Relaxed structures: Pnma YCuS2(100) on Fm-3m PbS(100)

3 cells of YCuS2(100) on 4 of PbS(100), with [001] along [001]; the film is strained by +0.8% and −4.6% in the plane and +2.6% along its normal. The learned potential PET-MAD placed the film on the substrate, for up to three pairs of terminations. DFT then relaxed up to 6 Å on each side of the interface, with the rest of the substrate held and the rest of the film rigid, and the same atoms of each slab alone.

The interface (18 Cu, 32 Pb, 68 S and 18 Y atoms), relaxed in r2SCAN+rVV10:
136
Lattice="4.2033 4.2033 0 -8.4066 8.4066 0 0 0 56" pbc="T T F"
S 0.006 0.008 6.614
Pb -2.097 2.104 6.568
S -4.197 4.211 6.614
S 0.006 4.211 6.614
Pb -6.301 6.307 6.568
Pb -2.097 6.307 6.568
S -4.197 8.414 6.614
Pb -6.3 10.511 6.568
S -2.096 2.099 9.345
S -6.3 6.302 9.345
S -2.096 6.302 9.345
S -6.3 10.505 9.345
Pb -4.201 4.201 9.389
Pb 0.003 4.201 9.389
Pb -8.404 8.404 9.389
Pb -4.201 8.404 9.389
S 0 0 12.498
Pb -2.102 2.102 12.498
Pb 2.102 2.102 12.498
S -4.203 4.203 12.498
S 0 4.203 12.498
Pb -6.305 6.305 12.498
Pb -2.102 6.305 12.498
S -4.203 8.407 12.498
Pb 0 0 15.47
S -2.102 2.102 15.47
S 2.102 2.102 15.47
Pb -4.203 4.203 15.47
Pb 0 4.203 15.47
S -6.305 6.305 15.47
S -2.102 6.305 15.47
Pb -4.203 8.407 15.47
S 0 0 18.442
Pb -2.102 2.102 18.442
Pb 2.102 2.102 18.442
S -4.203 4.203 18.442
S 0 4.203 18.442
Pb -6.305 6.305 18.442
Pb -2.102 6.305 18.442
S -4.203 8.407 18.442
Pb 0 0 21.414
S -2.102 2.102 21.414
S 2.102 2.102 21.414
Pb -4.203 4.203 21.414
Pb 0 4.203 21.414
S -6.305 6.305 21.414
S -2.102 6.305 21.414
Pb -4.203 8.407 21.414
Pb -6.336 10.473 24.313
Pb -2.094 2.106 24.445
S -0.002 8.383 24.379
S 0.032 4.232 24.516
Pb -2.149 6.295 24.463
S -8.357 8.452 24.473
S -4.227 8.473 24.513
Pb -2.109 10.513 24.452
S -1.991 2.162 27.178
S -6.183 6.307 27.155
Pb -0.126 4.213 27.296
S -2.134 6.182 27.322
Pb -0.071 8.397 27.315
Pb -4.325 8.356 27.353
Pb 4.057 4.205 27.596
S -6.485 10.121 28.161
S 2.373 4.725 30.148
S -3.274 10.277 30.128
S -0.401 7.541 30.184
Y -5.782 10.587 30.815
Y 0.013 5.151 31.175
Y -2.81 7.938 31.155
S 0.269 2.629 32.325
Cu 2.884 5.177 32.312
S -2.502 5.439 32.337
S -5.345 8.201 32.315
Cu -2.802 10.807 32.286
Cu 0.081 8.034 32.352
S -1.864 8.896 33.44
S -4.724 11.634 33.352
Cu -1.625 3.51 33.462
S 0.956 6.096 33.454
Cu -4.449 6.318 33.464
Cu -7.295 9.05 33.488
Y 1.318 3.631 34.696
Y -1.506 6.445 34.727
Y -4.321 9.263 34.688
S -1.152 3.995 35.64
S -3.954 6.797 35.64
S -6.756 9.6 35.64
S 2.35 4.695 36.934
S -0.452 7.497 36.934
S -3.254 10.3 36.934
Y -2.2 2.944 37.883
Y -5.002 5.746 37.883
Y -7.804 8.549 37.883
Cu 1.797 4.149 39.072
Cu -1.006 6.951 39.072
Cu -3.808 9.754 39.072
S 0.181 2.537 39.232
S -2.621 5.34 39.232
S -5.423 8.142 39.232
S 0.925 6.078 40.211
S -1.877 8.88 40.211
S -4.679 11.682 40.211
Cu -0.69 4.468 40.375
Cu -3.492 7.27 40.375
Cu -6.295 10.072 40.375
Y -0.896 1.469 41.559
Y -3.698 4.271 41.559
Y -6.5 7.073 41.559
S -1.244 3.918 42.512
S -4.046 6.72 42.512
S -6.848 9.523 42.512
S 2.26 4.619 43.802
S -0.542 7.421 43.802
S -3.344 10.223 43.802
Y -0.186 4.974 44.749
Y -2.988 7.776 44.749
Y -5.791 10.579 44.749
Cu 2.783 5.142 45.957
Cu -0.019 7.944 45.957
Cu -2.822 10.746 45.957
S 0.199 2.555 46.063
S -2.603 5.357 46.063
S -5.406 8.159 46.063
S 0.867 6.027 47.083
S -1.935 8.829 47.083
S -4.737 11.631 47.083
Cu -1.717 3.438 47.28
Cu -4.519 6.241 47.28
Cu -7.322 9.043 47.28
Y 1.168 3.523 48.335
Y -1.635 6.326 48.335
Y -4.437 9.128 48.335
S -1.157 3.999 49.407
S -3.959 6.801 49.407
S -6.761 9.604 49.407

The strained slab of Pnma YCuS2(100) alone (18 Cu, 36 S and 18 Y atoms), relaxed in r2SCAN+rVV10:
72
Lattice="4.2033 4.2033 0 -8.4066 8.4066 0 0 0 33.6" pbc="T T F"
S 2.313 4.649 7.133
S -0.489 7.451 7.132
S -3.292 10.253 7.132
Y -0.015 5.123 8.192
Y -2.817 7.925 8.192
Y -5.62 10.727 8.192
Cu 2.863 5.206 9.269
Cu 0.06 8.01 9.268
Cu -2.743 10.812 9.268
S 0.277 2.612 9.424
S -2.525 5.414 9.424
S -5.327 8.216 9.424
S 0.952 6.09 10.474
S -1.85 8.891 10.474
S -4.653 11.693 10.474
Cu -1.63 3.509 10.556
Cu -4.434 6.312 10.556
Cu -7.236 9.114 10.556
Y 1.326 3.66 11.779
Y -1.476 6.462 11.78
Y -4.278 9.264 11.779
S -1.119 4.016 12.72
S -3.922 6.818 12.72
S -6.724 9.62 12.72
S 2.382 4.716 14.014
S -0.42 7.518 14.014
S -3.222 10.32 14.014
Y -2.168 2.965 14.963
Y -4.97 5.767 14.963
Y -7.772 8.569 14.963
Cu 1.829 4.17 16.152
Cu -0.973 6.972 16.152
Cu -3.775 9.774 16.152
S 0.214 2.558 16.312
S -2.588 5.36 16.312
S -5.391 8.162 16.312
S 0.957 6.098 17.291
S -1.845 8.901 17.291
S -4.647 11.703 17.291
Cu -0.658 4.489 17.455
Cu -3.46 7.291 17.455
Cu -6.262 10.093 17.455
Y -0.864 1.489 18.639
Y -3.666 4.292 18.639
Y -6.468 7.094 18.639
S -1.211 3.939 19.592
S -4.013 6.741 19.592
S -6.816 9.543 19.592
S 2.292 4.639 20.882
S -0.51 7.441 20.882
S -3.312 10.244 20.882
Y -0.154 4.995 21.829
Y -2.956 7.797 21.829
Y -5.758 10.599 21.829
Cu 2.815 5.163 23.037
Cu 0.013 7.965 23.037
Cu -2.789 10.767 23.037
S 0.231 2.576 23.143
S -2.571 5.378 23.143
S -5.373 8.18 23.143
S 0.9 6.048 24.163
S -1.902 8.85 24.163
S -4.705 11.652 24.163
Cu -1.685 3.459 24.36
Cu -4.487 6.261 24.36
Cu -7.289 9.064 24.36
Y 1.2 3.544 25.415
Y -1.602 6.346 25.415
Y -4.404 9.149 25.415
S -1.124 4.02 26.487
S -3.927 6.822 26.487
S -6.729 9.624 26.487
